Relaxed structures: Na2MnF6

In Na2MnF6, the spins of the Mn atoms were started parallel, alternating in sign from one plane of Mn to the next, or absent. Indices refer to the conventional cell of the ordered crystal (P-31m). The atoms, the lattice and the sizes of the moments relaxed in each state.

Na2MnF6 (P-31m), spins ferromagnetic, relaxed in r2SCAN (our DFT code):
{"group": "P-31m", "cell": {"a": 5.296, "c": 4.537}, "sites": [["F", "6k", 0, 0.2815, 0.7274], ["Mn", "1b", 0, 0, 0.5], ["Na", "2c", "1/3", "2/3", 0]]}

Na2MnF6 (P-31m), spins ferromagnetic, relaxed in PBEsol (our DFT code):
{"group": "P-31m", "cell": {"a": 5.351, "c": 4.542}, "sites": [["F", "6k", 0, 0.279, 0.7268], ["Mn", "1b", 0, 0, 0.5], ["Na", "2c", "1/3", "2/3", 0]]}

Na2MnF6 (P-31m), spins ferromagnetic, relaxed in WC (GPAW):
{"group": "P-31m", "cell": {"a": 5.381, "c": 4.554}, "sites": [["F", "6k", 0, 0.2788, 0.7273], ["Mn", "1b", 0, 0, 0.5], ["Na", "2c", "1/3", "2/3", 0]]}

Na2MnF6 (P-31m), spins ferromagnetic, relaxed in r2SCAN+rVV10 (our DFT code):
{"group": "P-31m", "cell": {"a": 5.258, "c": 4.518}, "sites": [["F", "6k", 0, 0.2833, 0.7278], ["Mn", "1b", 0, 0, 0.5], ["Na", "2c", "1/3", "2/3", 0]]}

Na2MnF6 (P-31m), spins ferromagnetic, relaxed in r2SCANh (our DFT code):
{"group": "P-31m", "cell": {"a": 5.281, "c": 4.529}, "sites": [["F", "6k", 0, 0.281, 0.727], ["Mn", "1b", 0, 0, 0.5], ["Na", "2c", "1/3", "2/3", 0]]}

Na2MnF6 (P-31m), spins ferromagnetic, relaxed in HSE06 (our DFT code):
{"group": "P-31m", "cell": {"a": 5.348, "c": 4.573}, "sites": [["F", "6k", 0, 0.2777, 0.7252], ["Mn", "1b", 0, 0, 0.5], ["Na", "2c", "1/3", "2/3", 0]]}

Na2MnF6 (P-31m), spins alternating (0001) planes, relaxed in r2SCAN (our DFT code):
{"group": "P-31m", "cell": {"a": 5.296, "c": 4.538}, "sites": [["F", "6k", 0, 0.2815, 0.7273], ["Mn", "1b", 0, 0, 0.5], ["Na", "2c", "1/3", "2/3", 0]]}

Na2MnF6 (P-31m), spins alternating (0001) planes, relaxed in PBEsol (our DFT code):
{"group": "P-31m", "cell": {"a": 5.35, "c": 4.543}, "sites": [["F", "6k", 0, 0.279, 0.2732], ["Mn", "1b", 0, 0, 0.5], ["Na", "2c", "1/3", "2/3", 0]]}

Na2MnF6 (P-31m), spins alternating (0001) planes, relaxed in r2SCAN+rVV10 (our DFT code):
{"group": "P-31m", "cell": {"a": 5.259, "c": 4.517}, "sites": [["F", "6k", 0, 0.2833, 0.2722], ["Mn", "1b", 0, 0, 0.5], ["Na", "2c", "1/3", "2/3", 0]]}

Na2MnF6 (P-31m), spins alternating (0001) planes, relaxed in r2SCANh (our DFT code):
{"group": "P-31m", "cell": {"a": 5.281, "c": 4.529}, "sites": [["F", "6k", 0, 0.281, 0.727], ["Mn", "1b", 0, 0, 0.5], ["Na", "2c", "1/3", "2/3", 0]]}

Na2MnF6 (P-31m), spins alternating (0001) planes, relaxed in HSE06 (our DFT code):
{"group": "P-31m", "cell": {"a": 5.348, "c": 4.574}, "sites": [["F", "6k", 0, 0.2777, 0.2749], ["Mn", "1b", 0, 0, 0.5], ["Na", "2c", "1/3", "2/3", 0]]}

Na2MnF6 (P-31m), spins alternating (10-10) planes, relaxed in r2SCAN (our DFT code):
{"group": "P-31m", "cell": {"a": 5.296, "c": 4.537}, "sites": [["F", "6k", 0, 0.2815, 0.7273], ["Mn", "1b", 0, 0, 0.5], ["Na", "2c", "1/3", "2/3", 0]]}

Na2MnF6 (P-31m), spins alternating (10-10) planes, relaxed in PBEsol (our DFT code):
{"group": "P-31m", "cell": {"a": 5.351, "c": 4.543}, "sites": [["F", "6k", 0, 0.279, 0.7268], ["Mn", "1b", 0, 0, 0.5], ["Na", "2c", "1/3", "2/3", 0]]}

Na2MnF6 (P-31m), spins alternating (10-10) planes, relaxed in r2SCAN+rVV10 (our DFT code):
{"group": "P-31m", "cell": {"a": 5.259, "c": 4.517}, "sites": [["F", "6k", 0, 0.2833, 0.7278], ["Mn", "1b", 0, 0, 0.5], ["Na", "2c", "1/3", "2/3", 0]]}

Na2MnF6 (P-31m), spins alternating (10-10) planes, relaxed in r2SCANh (our DFT code):
{"group": "P-31m", "cell": {"a": 5.281, "c": 4.529}, "sites": [["F", "6k", 0, 0.281, 0.727], ["Mn", "1b", 0, 0, 0.5], ["Na", "2c", "1/3", "2/3", 0]]}

Na2MnF6 (P-31m), spins alternating (10-10) planes, relaxed in HSE06 (our DFT code):
{"group": "P-31m", "cell": {"a": 5.348, "c": 4.574}, "sites": [["F", "6k", 0, 0.2777, 0.2749], ["Mn", "1b", 0, 0, 0.5], ["Na", "2c", "1/3", "2/3", 0]]}

Na2MnF6 (P-31m), spins alternating (11-20) planes, relaxed in r2SCAN (our DFT code):
{"group": "P-31m", "cell": {"a": 5.296, "c": 4.538}, "sites": [["F", "6k", 0, 0.2815, 0.2727], ["Mn", "1b", 0, 0, 0.5], ["Na", "2c", "1/3", "2/3", 0]]}

Na2MnF6 (P-31m), spins alternating (11-20) planes, relaxed in PBEsol (our DFT code):
{"group": "P-31m", "cell": {"a": 5.351, "c": 4.542}, "sites": [["F", "6k", 0, 0.279, 0.2732], ["Mn", "1b", 0, 0, 0.5], ["Na", "2c", "1/3", "2/3", 0]]}

Na2MnF6 (P-31m), spins alternating (11-20) planes, relaxed in r2SCAN+rVV10 (our DFT code):
{"group": "P-31m", "cell": {"a": 5.259, "c": 4.517}, "sites": [["F", "6k", 0, 0.2833, 0.2721], ["Mn", "1b", 0, 0, 0.5], ["Na", "2c", "1/3", "2/3", 0]]}

Na2MnF6 (P-31m), spins alternating (11-20) planes, relaxed in r2SCANh (our DFT code):
{"group": "P-31m", "cell": {"a": 5.281, "c": 4.529}, "sites": [["F", "6k", 0, 0.281, 0.2729], ["Mn", "1b", 0, 0, 0.5], ["Na", "2c", "1/3", "2/3", 0]]}

Na2MnF6 (P-31m), spins alternating (11-20) planes, relaxed in HSE06 (our DFT code):
{"group": "P-31m", "cell": {"a": 5.348, "c": 4.574}, "sites": [["F", "6k", 0, 0.2777, 0.2749], ["Mn", "1b", 0, 0, 0.5], ["Na", "2c", "1/3", "2/3", 0]]}

Na2MnF6 (P-31m), no spin, relaxed in r2SCAN (our DFT code):
{"group": "P-31m", "cell": {"a": 5.299, "c": 4.496}, "sites": [["F", "6k", 0, 0.2805, 0.7291], ["Mn", "1b", 0, 0, 0.5], ["Na", "2c", "1/3", "2/3", 0]]}

Na2MnF6 (P-31m), no spin, relaxed in PBEsol (our DFT code):
{"group": "P-31m", "cell": {"a": 5.35, "c": 4.504}, "sites": [["F", "6k", 0, 0.278, 0.7286], ["Mn", "1b", 0, 0, 0.5], ["Na", "2c", "1/3", "2/3", 0]]}

Na2MnF6 (P-31m), no spin, relaxed in WC (GPAW):
{"group": "P-31m", "cell": {"a": 5.38, "c": 4.518}, "sites": [["F", "6k", 0, 0.2779, 0.7291], ["Mn", "1b", 0, 0, 0.5], ["Na", "2c", "1/3", "2/3", 0]]}

Na2MnF6 (P-31m), no spin, relaxed in r2SCAN+rVV10 (our DFT code):
{"group": "P-31m", "cell": {"a": 5.262, "c": 4.479}, "sites": [["F", "6k", 0, 0.2823, 0.7294], ["Mn", "1b", 0, 0, 0.5], ["Na", "2c", "1/3", "2/3", 0]]}
